Monoclinic Mg2VN3 from first principles

Mg2VN3 was built from Mg2TaN3 (C2/c; itself a constructed crystal) by replacing Ta by V.

How was it computed?
r2SCAN: meta-GGA DFT (our DFT code), gave the structure
HSE06: hybrid DFT (VASP), at the r2SCAN geometry
PBEsol: plane-wave DFT (our DFT code), relaxed for itself

Computing times, on virtual CPUs of a shared AMD EPYC server
Method | k-points | One run
r2SCAN (our DFT code) | 6×6×6 | 51 s on 1 CPU
PBEsol (our DFT code) | 6×6×6 | 33 s on 1 CPU
mBJ (VASP) | 6×6×6 | not given
mTASK (VASP) | 6×6×6 | not given
HSE06 (VASP) | 3×3×3 | not given
HISS+SOC (our DFT code) | 3×3×3 | 3 min on 2 CPUs
One run is the wall time to compute the 12-atom cell from scratch, at fixed geometry with those k-points, plus any analysis of its bands, orbitals and charges, which differs between methods.

A machine-learned potential finds that this structure, once disturbed, distorts and gains at least 8 meV per atom.

Where are the atoms?
The crystal is monoclinic (C2/c). Its primitive cell in extended XYZ format, in Å:
12
Lattice="4.6524 -2.9834 0.0051 4.6524 2.9834 0.0051 -2.5878 0 4.8088" pbc="T T T"
N 4.005 -2.285 1.207
N 2.712 2.285 3.612
N 5.897 -0.39 0.296
N 0.82 0.39 4.523
N 2.114 -0.39 2.118
N 4.603 0.39 2.701
Mg 1.341 0.498 0.395
Mg 5.376 -0.498 4.424
Mg 6.67 0.498 2.019
Mg 0.047 -0.498 2.8
V 4.005 -0.503 1.207
V 2.712 0.503 3.612

What is known of its stability?
At 0 K, PBEsol finds it unstable, with imaginary vibration at the zone centre (down to 241i cm⁻¹).

What does the calculation predict?
Method | Band gap (eV) | Formation energy (eV/atom) | Volume per atom (Å³) | Harmonic-mean electron mass (m_e)
r2SCAN | 0.72 | −1.140 | 11.13 | 1.046
HSE06 | 1.39 | n/a | n/a | n/a
PBEsol | 0.46 | −1.012 | 11.09 | 0.961

In r2SCAN the gap is indirect; the valence edge is mainly N p; the conduction edge is mainly V d. The hybrid HISS+SOC in our DFT code disagrees on the band gap, giving 1.84 eV.